Relaxed structures from a DFT study of EtOH adsorbed on diamond(100)-(2×1), with one H on each dimer atom

They can include metastable forms and reference structures, such as a clean host or a free molecule. Learned potentials proposed many of the starting structures, and made any amorphous part.

A slab (C130H38O), relaxed in r2SCAN+rVV10 with the first 64 atoms held:
169
Lattice="10.0616 0 0 0 10.0616 0 0 0 29" pbc="T T F"
H 0 0.053 5.001
H 2.515 0.054 5
H 5.031 0.055 5
H 7.546 0.054 5
H 0 2.539 5.028
H 2.516 2.54 5.028
H 5.031 2.541 5.029
H 7.546 2.54 5.028
H 0 5.085 5
H 2.516 5.085 5
H 5.031 5.085 5.001
H 7.546 5.085 5
H 0 7.57 5.028
H 2.517 7.57 5.029
H 5.031 7.57 5.028
H 7.545 7.57 5.029
C 0 0.473 6.012
C 2.515 0.473 6.011
C 5.031 0.474 6.012
C 7.546 0.473 6.011
C 0 2.096 6.029
C 2.515 2.097 6.029
C 5.031 2.097 6.03
C 7.546 2.097 6.029
C 0 5.504 6.012
C 2.515 5.504 6.012
C 5.031 5.504 6.012
C 7.546 5.504 6.012
C 0 7.127 6.03
C 2.516 7.127 6.03
C 5.031 7.127 6.029
C 7.546 7.127 6.03
C 1.258 0.11 6.818
C 3.773 0.11 6.818
C 6.288 0.11 6.818
C 8.804 0.11 6.818
C 1.258 2.446 6.843
C 3.773 2.446 6.844
C 6.289 2.446 6.844
C 8.804 2.446 6.843
C 1.258 5.141 6.818
C 3.773 5.141 6.819
C 6.288 5.141 6.819
C 8.804 5.141 6.818
C 1.258 7.477 6.843
C 3.774 7.477 6.843
C 6.288 7.477 6.843
C 8.804 7.477 6.843
C 1.258 3.808 7.638
C 3.773 3.808 7.638
C 6.289 3.808 7.638
C 8.804 3.808 7.638
C 1.258 8.839 7.638
C 3.773 8.839 7.638
C 6.288 8.839 7.638
C 8.804 8.839 7.638
C 1.258 1.258 7.823
C 3.773 1.258 7.823
C 6.288 1.258 7.823
C 8.804 1.258 7.823
C 1.258 6.289 7.823
C 3.773 6.289 7.824
C 6.288 6.289 7.824
C 8.804 6.289 7.823
C 0 3.809 8.563
C 2.515 3.809 8.564
C 5.031 3.808 8.564
C 7.546 3.809 8.564
C 0 8.839 8.563
C 2.515 8.839 8.563
C 5.031 8.839 8.563
C 7.546 8.839 8.563
C 0 1.261 8.675
C 2.515 1.261 8.675
C 5.031 1.261 8.675
C 7.546 1.261 8.675
C 0 6.292 8.675
C 2.515 6.292 8.675
C 5.031 6.292 8.675
C 7.546 6.292 8.675
C 0 2.556 9.457
C 2.516 2.556 9.457
C 5.031 2.556 9.457
C 7.546 2.556 9.457
C 0 7.587 9.456
C 2.515 7.586 9.456
C 5.031 7.587 9.457
C 7.546 7.586 9.456
C 0 0.009 9.568
C 2.515 0.009 9.568
C 5.031 0.009 9.568
C 7.546 0.009 9.568
C 0 5.039 9.569
C 2.516 5.039 9.569
C 5.031 5.039 9.569
C 7.546 5.039 9.569
C 1.258 2.558 10.308
C 3.773 2.558 10.308
C 6.288 2.558 10.309
C 8.804 2.558 10.308
C 1.258 7.589 10.308
C 3.773 7.589 10.308
C 6.289 7.589 10.308
C 8.804 7.589 10.308
C 1.258 0.009 10.493
C 3.773 0.009 10.493
C 6.289 0.009 10.493
C 8.804 0.009 10.494
C 1.258 5.04 10.494
C 3.773 5.04 10.495
C 6.288 5.04 10.495
C 8.804 5.04 10.495
C 1.257 1.371 11.289
C 3.774 1.371 11.289
C 6.288 1.371 11.289
C 8.803 1.371 11.289
C 1.258 3.707 11.313
C 3.774 3.707 11.314
C 6.288 3.706 11.314
C 8.804 3.707 11.313
C 1.258 6.402 11.289
C 3.774 6.403 11.29
C 6.288 6.403 11.289
C 8.804 6.402 11.289
C 1.257 8.738 11.312
C 3.774 8.738 11.311
C 6.288 8.738 11.311
C 8.804 8.738 11.312
C 0 1.721 12.102
C 2.516 1.721 12.101
C 5.031 1.72 12.105
C 7.546 1.721 12.103
C 0 3.344 12.119
C 2.515 3.344 12.119
C 5.031 3.343 12.121
C 7.546 3.343 12.12
C 0 6.753 12.102
C 2.515 6.753 12.102
C 5.031 6.755 12.103
C 7.546 6.753 12.103
C 0 8.376 12.119
C 2.515 8.376 12.117
C 5.031 8.379 12.12
C 7.546 8.377 12.119
H -0.001 1.28 13.105
H 2.515 1.28 13.104
H 5.033 1.275 13.105
H 7.543 1.28 13.105
H 0 3.763 13.131
H 2.515 3.763 13.131
H 5.032 3.762 13.132
H 7.546 3.762 13.131
H 0 6.312 13.105
H 2.515 6.311 13.105
H 5.032 6.311 13.105
H 7.546 6.311 13.105
H -0.001 8.796 13.13
H 2.514 8.8 13.127
H 5.032 8.813 13.123
H 7.546 8.8 13.128
H 3.754 7.763 14.863
H 6.238 7.81 14.998
H 3.541 10.042 15.215
O 4.413 9.67 15.376
C 4.259 8.283 15.687
C 5.636 7.705 15.903
H 5.57 6.645 16.152
H 3.645 8.161 16.589
H 6.145 8.225 16.716

A slab (C130H38O), relaxed in r2SCAN+rVV10 with the first 64 atoms held:
169
Lattice="10.0616 0 0 0 10.0616 0 0 0 29" pbc="T T F"
H 0 0.053 5.001
H 2.515 0.054 5
H 5.031 0.055 5
H 7.546 0.054 5
H 0 2.539 5.028
H 2.516 2.54 5.028
H 5.031 2.541 5.029
H 7.546 2.54 5.028
H 0 5.085 5
H 2.516 5.085 5
H 5.031 5.085 5.001
H 7.546 5.085 5
H 0 7.57 5.028
H 2.517 7.57 5.029
H 5.031 7.57 5.028
H 7.545 7.57 5.029
C 0 0.473 6.012
C 2.515 0.473 6.011
C 5.031 0.474 6.012
C 7.546 0.473 6.011
C 0 2.096 6.029
C 2.515 2.097 6.029
C 5.031 2.097 6.03
C 7.546 2.097 6.029
C 0 5.504 6.012
C 2.515 5.504 6.012
C 5.031 5.504 6.012
C 7.546 5.504 6.012
C 0 7.127 6.03
C 2.516 7.127 6.03
C 5.031 7.127 6.029
C 7.546 7.127 6.03
C 1.258 0.11 6.818
C 3.773 0.11 6.818
C 6.288 0.11 6.818
C 8.804 0.11 6.818
C 1.258 2.446 6.843
C 3.773 2.446 6.844
C 6.289 2.446 6.844
C 8.804 2.446 6.843
C 1.258 5.141 6.818
C 3.773 5.141 6.819
C 6.288 5.141 6.819
C 8.804 5.141 6.818
C 1.258 7.477 6.843
C 3.774 7.477 6.843
C 6.288 7.477 6.843
C 8.804 7.477 6.843
C 1.258 3.808 7.638
C 3.773 3.808 7.638
C 6.289 3.808 7.638
C 8.804 3.808 7.638
C 1.258 8.839 7.638
C 3.773 8.839 7.638
C 6.288 8.839 7.638
C 8.804 8.839 7.638
C 1.258 1.258 7.823
C 3.773 1.258 7.823
C 6.288 1.258 7.823
C 8.804 1.258 7.823
C 1.258 6.289 7.823
C 3.773 6.289 7.824
C 6.288 6.289 7.824
C 8.804 6.289 7.823
C 0 3.808 8.563
C 2.516 3.809 8.563
C 5.031 3.808 8.563
C 7.546 3.809 8.563
C 0 8.84 8.563
C 2.515 8.839 8.563
C 5.031 8.84 8.563
C 7.546 8.839 8.563
C 0 1.261 8.675
C 2.516 1.261 8.675
C 5.031 1.261 8.675
C 7.546 1.261 8.675
C 0 6.292 8.675
C 2.515 6.292 8.675
C 5.031 6.292 8.675
C 7.546 6.292 8.675
C 0 2.556 9.456
C 2.516 2.556 9.456
C 5.031 2.556 9.457
C 7.546 2.556 9.457
C 0 7.587 9.456
C 2.515 7.587 9.457
C 5.031 7.587 9.457
C 7.546 7.587 9.457
C 0 0.009 9.568
C 2.515 0.009 9.569
C 5.031 0.009 9.569
C 7.546 0.008 9.569
C 0 5.039 9.569
C 2.515 5.039 9.569
C 5.031 5.039 9.569
C 7.546 5.039 9.569
C 1.258 2.558 10.307
C 3.773 2.558 10.309
C 6.289 2.558 10.308
C 8.804 2.558 10.308
C 1.258 7.589 10.308
C 3.773 7.589 10.309
C 6.288 7.589 10.308
C 8.804 7.589 10.308
C 1.258 0.01 10.493
C 3.773 0.009 10.494
C 6.288 0.009 10.494
C 8.804 0.009 10.494
C 1.258 5.039 10.494
C 3.773 5.039 10.495
C 6.289 5.039 10.494
C 8.804 5.039 10.494
C 1.258 1.372 11.287
C 3.772 1.371 11.29
C 6.288 1.371 11.289
C 8.805 1.371 11.289
C 1.258 3.706 11.313
C 3.773 3.706 11.314
C 6.288 3.707 11.314
C 8.804 3.706 11.313
C 1.258 6.402 11.289
C 3.773 6.402 11.289
C 6.288 6.402 11.289
C 8.804 6.401 11.289
C 1.258 8.739 11.312
C 3.773 8.738 11.313
C 6.288 8.738 11.313
C 8.804 8.738 11.312
C 0.001 1.72 12.102
C 2.515 1.721 12.104
C 5.031 1.721 12.103
C 7.546 1.721 12.102
C 0.001 3.343 12.119
C 2.515 3.343 12.12
C 5.031 3.344 12.12
C 7.547 3.344 12.12
C 0 6.752 12.102
C 2.515 6.752 12.103
C 5.031 6.752 12.103
C 7.546 6.752 12.102
C 0 8.375 12.117
C 2.515 8.376 12.119
C 5.031 8.375 12.12
C 7.546 8.375 12.118
H 0.015 1.278 13.102
H 2.507 1.283 13.107
H 5.031 1.281 13.106
H 7.545 1.282 13.106
H 0.003 3.764 13.13
H 2.514 3.761 13.132
H 5.031 3.763 13.132
H 7.546 3.763 13.132
H 0 6.31 13.104
H 2.515 6.31 13.105
H 5.031 6.311 13.105
H 7.546 6.311 13.105
H 0 8.801 13.126
H 2.517 8.801 13.129
H 5.031 8.796 13.131
H 7.543 8.794 13.13
H 8.832 9.996 14.706
H 9.184 2.381 15.02
H 0.981 9.475 15.137
O 0.713 0.311 15.354
C 9.365 0.316 15.587
C 8.948 1.739 15.871
H 7.874 1.791 16.054
H 9.117 9.728 16.435
H 9.472 2.122 16.747

A slab (C130H38O), relaxed in r2SCAN+rVV10 with the first 64 atoms held:
169
Lattice="10.0616 0 0 0 10.0616 0 0 0 29" pbc="T T F"
H 0 0.053 5.001
H 2.515 0.054 5
H 5.031 0.055 5
H 7.546 0.054 5
H 0 2.539 5.028
H 2.516 2.54 5.028
H 5.031 2.541 5.029
H 7.546 2.54 5.028
H 0 5.085 5
H 2.516 5.085 5
H 5.031 5.085 5.001
H 7.546 5.085 5
H 0 7.57 5.028
H 2.517 7.57 5.029
H 5.031 7.57 5.028
H 7.545 7.57 5.029
C 0 0.473 6.012
C 2.515 0.473 6.011
C 5.031 0.474 6.012
C 7.546 0.473 6.011
C 0 2.096 6.029
C 2.515 2.097 6.029
C 5.031 2.097 6.03
C 7.546 2.097 6.029
C 0 5.504 6.012
C 2.515 5.504 6.012
C 5.031 5.504 6.012
C 7.546 5.504 6.012
C 0 7.127 6.03
C 2.516 7.127 6.03
C 5.031 7.127 6.029
C 7.546 7.127 6.03
C 1.258 0.11 6.818
C 3.773 0.11 6.818
C 6.288 0.11 6.818
C 8.804 0.11 6.818
C 1.258 2.446 6.843
C 3.773 2.446 6.844
C 6.289 2.446 6.844
C 8.804 2.446 6.843
C 1.258 5.141 6.818
C 3.773 5.141 6.819
C 6.288 5.141 6.819
C 8.804 5.141 6.818
C 1.258 7.477 6.843
C 3.774 7.477 6.843
C 6.288 7.477 6.843
C 8.804 7.477 6.843
C 1.258 3.808 7.638
C 3.773 3.808 7.638
C 6.289 3.808 7.638
C 8.804 3.808 7.638
C 1.258 8.839 7.638
C 3.773 8.839 7.638
C 6.288 8.839 7.638
C 8.804 8.839 7.638
C 1.258 1.258 7.823
C 3.773 1.258 7.823
C 6.288 1.258 7.823
C 8.804 1.258 7.823
C 1.258 6.289 7.823
C 3.773 6.289 7.824
C 6.288 6.289 7.824
C 8.804 6.289 7.823
C 0 3.809 8.563
C 2.515 3.809 8.563
C 5.031 3.809 8.563
C 7.546 3.809 8.563
C 0 8.839 8.563
C 2.515 8.839 8.563
C 5.031 8.839 8.563
C 7.546 8.839 8.563
C 0 1.261 8.674
C 2.515 1.261 8.675
C 5.03 1.261 8.675
C 7.546 1.261 8.675
C 0 6.292 8.675
C 2.515 6.292 8.675
C 5.031 6.292 8.676
C 7.546 6.292 8.675
C 0 2.556 9.456
C 2.515 2.556 9.457
C 5.031 2.556 9.456
C 7.546 2.556 9.456
C 0 7.587 9.457
C 2.515 7.587 9.457
C 5.031 7.587 9.457
C 7.546 7.587 9.457
C 0 0.008 9.568
C 2.515 0.008 9.569
C 5.031 0.008 9.568
C 7.546 0.008 9.568
C 0 5.039 9.569
C 2.515 5.039 9.569
C 5.031 5.039 9.569
C 7.546 5.039 9.569
C 1.258 2.558 10.308
C 3.773 2.558 10.308
C 6.288 2.558 10.307
C 8.804 2.558 10.307
C 1.258 7.589 10.309
C 3.773 7.589 10.309
C 6.289 7.589 10.309
C 8.804 7.59 10.308
C 1.258 0.009 10.494
C 3.773 0.009 10.494
C 6.288 0.009 10.493
C 8.804 0.009 10.493
C 1.258 5.04 10.495
C 3.773 5.04 10.495
C 6.289 5.04 10.495
C 8.804 5.04 10.495
C 1.257 1.371 11.289
C 3.773 1.371 11.289
C 6.289 1.371 11.287
C 8.804 1.371 11.287
C 1.258 3.706 11.313
C 3.773 3.707 11.313
C 6.289 3.706 11.313
C 8.804 3.706 11.313
C 1.257 6.402 11.29
C 3.773 6.402 11.29
C 6.289 6.402 11.29
C 8.804 6.402 11.29
C 1.257 8.738 11.313
C 3.773 8.738 11.313
C 6.289 8.738 11.313
C 8.804 8.738 11.313
C -0.001 1.719 12.103
C 2.515 1.721 12.102
C 5.031 1.72 12.101
C 7.546 1.718 12.101
C 0 3.343 12.119
C 2.515 3.343 12.119
C 5.031 3.343 12.119
C 7.546 3.342 12.118
C 0 6.754 12.103
C 2.515 6.753 12.103
C 5.031 6.753 12.103
C 7.546 6.754 12.103
C -0.001 8.377 12.121
C 2.515 8.376 12.12
C 5.031 8.376 12.119
C 7.547 8.377 12.121
H 2.514 1.279 13.104
H 5.03 1.274 13.102
H 7.551 1.264 13.095
H 10.058 1.27 13.101
H 0.002 3.768 13.129
H 2.515 3.763 13.131
H 5.031 3.764 13.131
H 7.545 3.767 13.128
H 0 6.312 13.106
H 2.515 6.312 13.105
H 5.031 6.312 13.105
H 7.547 6.312 13.105
H 2.514 8.795 13.131
H 5.032 8.796 13.131
H 7.551 8.803 13.129
H 10.056 8.8 13.131
H 8.877 2.463 14.814
H 6.39 2.266 14.898
O 8.454 0.565 15.321
C 8.388 1.954 15.646
C 6.965 2.448 15.807
H 7.999 0.078 16.014
H 6.952 3.521 16.013
H 6.465 1.943 16.638
H 8.974 2.162 16.55

A slab (C130H38O), relaxed in r2SCAN+rVV10 with the first 64 atoms held:
169
Lattice="10.0616 0 0 0 10.0616 0 0 0 29" pbc="T T F"
H 0 0.053 5.001
H 2.515 0.054 5
H 5.031 0.055 5
H 7.546 0.054 5
H 0 2.539 5.028
H 2.516 2.54 5.028
H 5.031 2.541 5.029
H 7.546 2.54 5.028
H 0 5.085 5
H 2.516 5.085 5
H 5.031 5.085 5.001
H 7.546 5.085 5
H 0 7.57 5.028
H 2.517 7.57 5.029
H 5.031 7.57 5.028
H 7.545 7.57 5.029
C 0 0.473 6.012
C 2.515 0.473 6.011
C 5.031 0.474 6.012
C 7.546 0.473 6.011
C 0 2.096 6.029
C 2.515 2.097 6.029
C 5.031 2.097 6.03
C 7.546 2.097 6.029
C 0 5.504 6.012
C 2.515 5.504 6.012
C 5.031 5.504 6.012
C 7.546 5.504 6.012
C 0 7.127 6.03
C 2.516 7.127 6.03
C 5.031 7.127 6.029
C 7.546 7.127 6.03
C 1.258 0.11 6.818
C 3.773 0.11 6.818
C 6.288 0.11 6.818
C 8.804 0.11 6.818
C 1.258 2.446 6.843
C 3.773 2.446 6.844
C 6.289 2.446 6.844
C 8.804 2.446 6.843
C 1.258 5.141 6.818
C 3.773 5.141 6.819
C 6.288 5.141 6.819
C 8.804 5.141 6.818
C 1.258 7.477 6.843
C 3.774 7.477 6.843
C 6.288 7.477 6.843
C 8.804 7.477 6.843
C 1.258 3.808 7.638
C 3.773 3.808 7.638
C 6.289 3.808 7.638
C 8.804 3.808 7.638
C 1.258 8.839 7.638
C 3.773 8.839 7.638
C 6.288 8.839 7.638
C 8.804 8.839 7.638
C 1.258 1.258 7.823
C 3.773 1.258 7.823
C 6.288 1.258 7.823
C 8.804 1.258 7.823
C 1.258 6.289 7.823
C 3.773 6.289 7.824
C 6.288 6.289 7.824
C 8.804 6.289 7.823
C 0 3.808 8.563
C 2.515 3.808 8.563
C 5.031 3.808 8.563
C 7.546 3.809 8.563
C 0 8.839 8.563
C 2.515 8.839 8.563
C 5.03 8.839 8.563
C 7.546 8.839 8.563
C 0 1.261 8.675
C 2.515 1.261 8.675
C 5.03 1.261 8.675
C 7.546 1.261 8.675
C 0 6.292 8.675
C 2.515 6.292 8.675
C 5.03 6.292 8.675
C 7.546 6.292 8.675
C 0 2.556 9.457
C 2.516 2.556 9.457
C 5.031 2.556 9.457
C 7.546 2.556 9.457
C 0 7.587 9.456
C 2.515 7.587 9.457
C 5.03 7.587 9.457
C 7.546 7.587 9.456
C 0 0.008 9.569
C 2.516 0.008 9.569
C 5.031 0.008 9.569
C 7.546 0.008 9.569
C 0 5.039 9.568
C 2.516 5.039 9.569
C 5.031 5.039 9.569
C 7.546 5.039 9.568
C 1.258 2.558 10.308
C 3.773 2.558 10.309
C 6.288 2.558 10.308
C 8.804 2.558 10.308
C 1.258 7.589 10.308
C 3.773 7.589 10.309
C 6.288 7.589 10.307
C 8.804 7.589 10.308
C 1.258 0.009 10.494
C 3.773 0.009 10.495
C 6.288 0.009 10.494
C 8.804 0.009 10.494
C 1.258 5.04 10.494
C 3.773 5.04 10.494
C 6.288 5.04 10.494
C 8.804 5.04 10.494
C 1.258 1.371 11.289
C 3.774 1.371 11.289
C 6.288 1.371 11.289
C 8.803 1.371 11.289
C 1.258 3.707 11.313
C 3.774 3.707 11.314
C 6.288 3.707 11.312
C 8.803 3.707 11.314
C 1.258 6.401 11.289
C 3.774 6.401 11.29
C 6.288 6.402 11.287
C 8.803 6.401 11.288
C 1.258 8.738 11.313
C 3.773 8.738 11.313
C 6.288 8.737 11.312
C 8.803 8.737 11.313
C 0 1.721 12.102
C 2.516 1.722 12.102
C 5.031 1.722 12.103
C 7.546 1.722 12.103
C 0 3.344 12.118
C 2.516 3.344 12.119
C 5.032 3.345 12.121
C 7.545 3.345 12.121
C 0 6.752 12.101
C 2.516 6.752 12.102
C 5.032 6.751 12.103
C 7.545 6.75 12.102
C 0 8.374 12.119
C 2.515 8.375 12.119
C 5.031 8.374 12.12
C 7.546 8.373 12.118
H 0 1.281 13.105
H 2.516 1.28 13.105
H 5.032 1.282 13.105
H 7.546 1.282 13.105
H 0.004 3.762 13.13
H 2.516 3.764 13.131
H 5.038 3.766 13.131
H 7.535 3.765 13.131
H 0.002 6.31 13.104
H 2.515 6.31 13.104
H 5.04 6.307 13.104
H 7.53 6.304 13.099
H 0 8.795 13.131
H 2.515 8.795 13.131
H 5.032 8.794 13.131
H 7.543 8.797 13.129
H 8.842 4.947 14.745
H 8.501 7.418 14.943
O 6.939 5.242 15.322
C 8.33 5.374 15.611
C 8.75 6.815 15.818
H 6.448 5.668 16.031
H 9.828 6.881 15.985
H 8.598 4.764 16.483
H 8.25 7.247 16.689
